Relaxed structures: Pnma Ca2Si(011) on Fm-3m Rb2Te(110)

2 cells of Ca2Si(011) on 3 of Rb2Te(110), with [01-1] along [1-1-2]; the film is strained by +1.9% and −3.1% in the plane and +0.3% along its normal. The learned potential PET-MAD placed the film on the substrate, for up to three pairs of terminations. DFT then relaxed up to 6 Å on each side of the interface, with the rest of the substrate held and the rest of the film rigid, and the same atoms of each slab alone.

The interface (96 Ca, 36 Rb, 48 Si and 18 Te atoms), relaxed in r2SCAN+rVV10:
198
Lattice="6.0023 8.4885 0 -12.0045 8.4885 0 0 0 56" pbc="T T F"
Rb -0.005 2.265 7.181
Rb -6.009 6.221 7.182
Rb -0.007 6.221 7.182
Rb -6.007 10.753 7.181
Rb -0.005 10.753 7.181
Rb -6.009 14.709 7.182
Te -3.01 4.243 7.311
Te 2.992 4.243 7.311
Te -3.01 12.732 7.311
Te -6.011 8.488 10.078
Te -0.008 8.488 10.078
Te 5.994 8.488 10.078
Rb -9.005 6.378 10.201
Rb -3.003 6.378 10.201
Rb 2.999 6.378 10.201
Rb -9.007 10.596 10.205
Rb -3.005 10.596 10.205
Rb 2.998 10.596 10.205
Rb 0 2.122 13.157
Te -3.001 4.244 13.157
Te 3.001 4.244 13.157
Rb -6.002 6.366 13.157
Rb 0 6.366 13.157
Rb -6.002 10.611 13.157
Rb 0 10.611 13.157
Te -3.001 12.733 13.157
Rb -6.002 14.855 13.157
Te 0 0 16.158
Rb -3.001 2.122 16.158
Rb -9.003 6.366 16.158
Rb -3.001 6.366 16.158
Rb 3.001 6.366 16.158
Te -6.002 8.489 16.158
Te 0 8.489 16.158
Rb -9.003 10.611 16.158
Rb -3.001 10.611 16.158
Rb -5.881 6.145 18.865
Rb -0.113 10.74 19.04
Te -2.868 4.128 19.103
Rb -6 10.655 19.069
Te -3.059 12.783 19.084
Rb -6.087 14.758 19.149
Rb 0.149 2.004 19.234
Rb -0.057 6.422 19.165
Te 2.941 4.246 19.375
Te -5.547 8.243 21.601
Rb 3.117 10.349 21.841
Rb -8.628 6.517 21.87
Te -0.509 8.855 21.96
Te -5.925 16.618 22.203
Rb -2.866 5.975 22.256
Rb 2.554 6.665 22.417
Rb -3.404 11.039 22.447
Rb -8.615 10.289 22.517
Ca -5.355 14.287 24.524
Ca -5.93 8.286 24.581
Ca 0.695 9.715 24.598
Ca -0.04 3.886 24.67
Ca -2.139 8.283 25.141
Ca -0.33 0.575 25.169
Ca -6.071 4.788 25.304
Si -2.728 2.545 25.392
Si -5.926 11.295 25.442
Si -8.492 6.711 25.489
Ca -8.515 12.921 25.529
Si 0.394 6.646 25.572
Ca -3.452 12.635 26.641
Si 1.507 2.457 26.707
Si -4.307 6.828 26.653
Ca -7.981 9.481 26.718
Si -1.191 10.731 26.663
Ca -1.957 5.111 26.813
Ca 2.524 8.328 26.793
Si -7.099 15.174 26.767
Ca -4.438 9.53 27.868
Ca -4.517 15.921 27.941
Ca 1.397 11.571 27.986
Ca 1.454 5.161 28.092
Ca -0.979 1.985 28.445
Ca -6.947 6.357 28.372
Ca -0.748 8.216 28.439
Ca -6.664 12.541 28.438
Ca -3.644 6.476 29.579
Ca 4.327 7.202 29.611
Ca -9.607 10.685 29.594
Ca -1.713 11.47 29.569
Si -1.026 4.876 29.708
Si -7.028 9.12 29.708
Si 1.954 9.136 29.707
Si -4.048 13.38 29.707
Si 0.332 0.466 30.925
Si -5.671 4.711 30.925
Si -2.643 8.944 30.924
Si -8.646 13.188 30.924
Ca -3.075 3.149 31.063
Ca 1.012 6.618 31.063
Ca -9.077 7.393 31.063
Ca -4.99 10.862 31.063
Ca 0.266 3.316 32.155
Ca -5.736 7.56 32.155
Ca 0.064 9.83 32.154
Ca -5.938 14.075 32.154
Ca -2.087 6.358 32.731
Ca 3.71 8.628 32.729
Ca -8.089 10.602 32.731
Ca -2.292 12.873 32.729
Ca -4.951 4.555 33.824
Ca 2.959 5.329 33.82
Ca -10.953 8.799 33.824
Ca -3.043 9.573 33.82
Si -2.359 2.99 33.962
Si -8.362 7.234 33.962
Si 0.621 7.25 33.961
Si -5.382 11.494 33.961
Si -3.977 7.058 35.178
Si 5 7.069 35.18
Si -9.979 11.302 35.178
Si -1.002 11.313 35.18
Ca -0.321 4.732 35.317
Ca -6.324 8.976 35.317
Ca 1.594 9.751 35.317
Ca -4.408 13.995 35.317
Ca -1.068 1.43 36.409
Ca -7.07 5.675 36.409
Ca -1.27 7.944 36.409
Ca -7.272 12.189 36.409
Ca -3.42 4.472 36.985
Ca 2.377 6.742 36.983
Ca -9.422 8.717 36.985
Ca -3.626 10.987 36.983
Ca 1.625 3.443 38.075
Ca -4.377 7.688 38.075
Ca -0.282 11.157 38.078
Ca -6.285 15.402 38.078
Si -0.713 5.364 38.215
Si -6.715 9.608 38.215
Si 2.309 9.592 38.216
Si -3.693 13.837 38.216
Si -5.31 5.172 39.432
Si 3.667 5.183 39.434
Si -11.313 9.416 39.432
Si -2.336 9.427 39.434
Ca -1.655 2.846 39.571
Ca -7.657 7.09 39.571
Ca 0.26 7.865 39.571
Ca -5.742 12.11 39.571
Ca -2.603 6.059 40.663
Ca 3.601 8.033 40.663
Ca -8.605 10.303 40.663
Ca -2.401 12.277 40.663
Ca 1.043 4.856 41.237
Ca -4.959 9.101 41.237
Ca 1.249 11.075 41.239
Ca -4.754 15.319 41.239
Ca 0.292 1.557 42.329
Ca -5.711 5.802 42.329
Ca -1.616 9.272 42.332
Ca -7.618 13.516 42.332
Si -2.046 3.478 42.469
Si -8.049 7.722 42.469
Si 0.976 7.707 42.47
Si -5.026 11.951 42.47
Si 2.333 3.297 43.688
Si -3.669 7.542 43.688
Si -0.642 11.775 43.686
Si -6.644 16.019 43.686
Ca -1.073 5.979 43.825
Ca 3.014 9.449 43.825
Ca -7.075 10.224 43.825
Ca -2.989 13.693 43.825
Ca -3.989 4.162 44.964
Ca 2.277 6.094 44.974
Ca -9.992 8.406 44.964
Ca -3.725 10.338 44.974
Ca -0.126 2.954 45.433
Ca -6.128 7.198 45.433
Ca -0.145 9.336 45.429
Ca -6.148 13.581 45.429
Ca -2.658 7.228 46.639
Ca 4.727 8.373 46.636
Ca -8.66 11.473 46.639
Ca -1.275 12.617 46.636
Si -0.241 5.595 46.714
Si -6.244 9.839 46.714
Si 2.38 10.111 46.708
Si -3.622 14.355 46.708
Si -4.887 5.564 47.861
Si 3.894 5.718 47.861
Si -10.889 9.808 47.861
Si -2.108 9.962 47.861
Ca -2.335 3.935 48.083
Ca 1.507 7.584 48.083
Ca -8.338 8.179 48.083
Ca -4.496 11.828 48.083
Ca 1.393 4.156 48.848
Ca -4.609 8.4 48.848
Ca 0.474 11.167 48.848
Ca -5.528 15.411 48.848

The strained slab of Pnma Ca2Si(011) alone (96 Ca and 48 Si atoms), relaxed in r2SCAN+rVV10:
144
Lattice="6.0023 8.4885 0 -12.0045 8.4885 0 0 0 38.4" pbc="T T F"
Ca -0.117 4.01 7.076
Ca -6.12 8.253 7.075
Ca 0.839 9.7 7.075
Ca -5.163 13.945 7.075
Ca -0.197 0.544 7.785
Ca -6.197 4.788 7.786
Ca -2.403 8.471 7.786
Ca -8.404 12.713 7.786
Si -2.585 2.451 8.046
Si -8.586 6.694 8.046
Si 0.191 6.854 8.046
Si -5.81 11.097 8.046
Si 1.528 2.555 9.162
Si -4.474 6.8 9.163
Si -1.08 10.766 9.162
Si -7.083 15.011 9.162
Ca -2.037 5.182 9.269
Ca 2.584 8.281 9.269
Ca -8.038 9.426 9.27
Ca -3.418 12.525 9.268
Ca 1.442 5.21 10.463
Ca -4.559 9.454 10.464
Ca 1.451 11.57 10.464
Ca -4.552 15.814 10.464
Ca -0.98 2.051 10.921
Ca -6.983 6.295 10.921
Ca -0.718 8.233 10.921
Ca -6.72 12.478 10.921
Ca -3.65 6.451 12.084
Ca 4.317 7.183 12.083
Ca -9.652 10.696 12.084
Ca -1.685 11.428 12.083
Si -1.039 4.855 12.21
Si -7.042 9.1 12.21
Si 1.941 9.115 12.209
Si -4.061 13.359 12.209
Si -5.684 4.69 13.428
Si -11.687 8.934 13.428
Si -2.657 8.923 13.426
Si -8.659 13.168 13.426
Ca -3.088 3.128 13.565
Ca 0.999 6.597 13.565
Ca -9.091 7.372 13.565
Ca -5.004 10.842 13.565
Ca 0.252 3.296 14.657
Ca -5.75 7.54 14.657
Ca 0.05 9.81 14.657
Ca -5.952 14.054 14.657
Ca -2.1 6.338 15.233
Ca 3.697 8.608 15.231
Ca -8.102 10.582 15.233
Ca -2.306 12.852 15.231
Ca -4.965 4.534 16.326
Ca 2.945 5.309 16.323
Ca -10.967 8.779 16.326
Ca -3.057 9.553 16.323
Si -2.373 2.969 16.464
Si -8.375 7.214 16.464
Si 0.607 7.229 16.463
Si -5.395 11.473 16.463
Si -3.99 7.038 17.68
Si -9.993 11.282 17.68
Si -1.016 11.293 17.682
Si -7.018 15.537 17.682
Ca -0.335 4.712 17.819
Ca -6.337 8.956 17.819
Ca 1.58 9.731 17.819
Ca -4.422 13.975 17.819
Ca -1.081 1.41 18.911
Ca -7.083 5.654 18.911
Ca -1.283 7.924 18.911
Ca -7.285 12.168 18.911
Ca -3.434 4.452 19.487
Ca 2.363 6.722 19.485
Ca -9.436 8.696 19.487
Ca -3.639 10.966 19.485
Ca 1.612 3.423 20.577
Ca -4.391 7.667 20.577
Ca -0.296 11.137 20.58
Ca -6.298 15.381 20.58
Si -0.726 5.343 20.718
Si -6.729 9.588 20.718
Si 2.296 9.572 20.718
Si -3.706 13.816 20.718
Si -5.324 5.152 21.934
Si -11.326 9.396 21.934
Si -2.349 9.407 21.936
Si -8.351 13.651 21.936
Ca -1.669 2.826 22.073
Ca -7.671 7.07 22.073
Ca 0.247 7.845 22.073
Ca -5.755 12.089 22.073
Ca -2.616 6.038 23.165
Ca 3.588 8.012 23.166
Ca -8.619 10.282 23.165
Ca -2.415 12.257 23.166
Ca 1.03 4.836 23.74
Ca -4.973 9.08 23.74
Ca 1.235 11.055 23.741
Ca -4.767 15.299 23.741
Ca 0.278 1.537 24.831
Ca -5.724 5.781 24.831
Ca -1.629 9.251 24.834
Ca -7.632 13.495 24.834
Si -2.06 3.458 24.972
Si -8.062 7.702 24.972
Si 0.962 7.686 24.972
Si -5.04 11.93 24.972
Si -3.683 7.521 26.19
Si -9.685 11.765 26.19
Si -0.655 11.754 26.189
Si -6.657 15.998 26.189
Ca -1.087 5.959 26.328
Ca 3 9.428 26.327
Ca -7.089 10.203 26.328
Ca -3.002 13.673 26.327
Ca -4.003 4.141 27.466
Ca 2.263 6.074 27.476
Ca -10.005 8.385 27.466
Ca -3.739 10.318 27.476
Ca -0.14 2.933 27.935
Ca -6.142 7.178 27.935
Ca -0.159 9.316 27.931
Ca -6.161 13.56 27.931
Ca -2.671 7.208 29.141
Ca 4.713 8.352 29.138
Ca -8.673 11.452 29.141
Ca -1.289 12.596 29.138
Si -0.255 5.574 29.216
Si -6.257 9.819 29.216
Si 2.367 10.09 29.21
Si -3.636 14.334 29.21
Si -4.9 5.543 30.364
Si 3.881 5.697 30.363
Si -10.903 9.787 30.364
Si -2.121 9.942 30.363
Ca -2.349 3.915 30.585
Ca 1.493 7.563 30.586
Ca -8.351 8.159 30.585
Ca -4.509 11.807 30.586
Ca 0.46 11.146 31.35
Ca -5.542 15.39 31.35
Ca 1.38 4.136 31.35
Ca -4.622 8.38 31.35
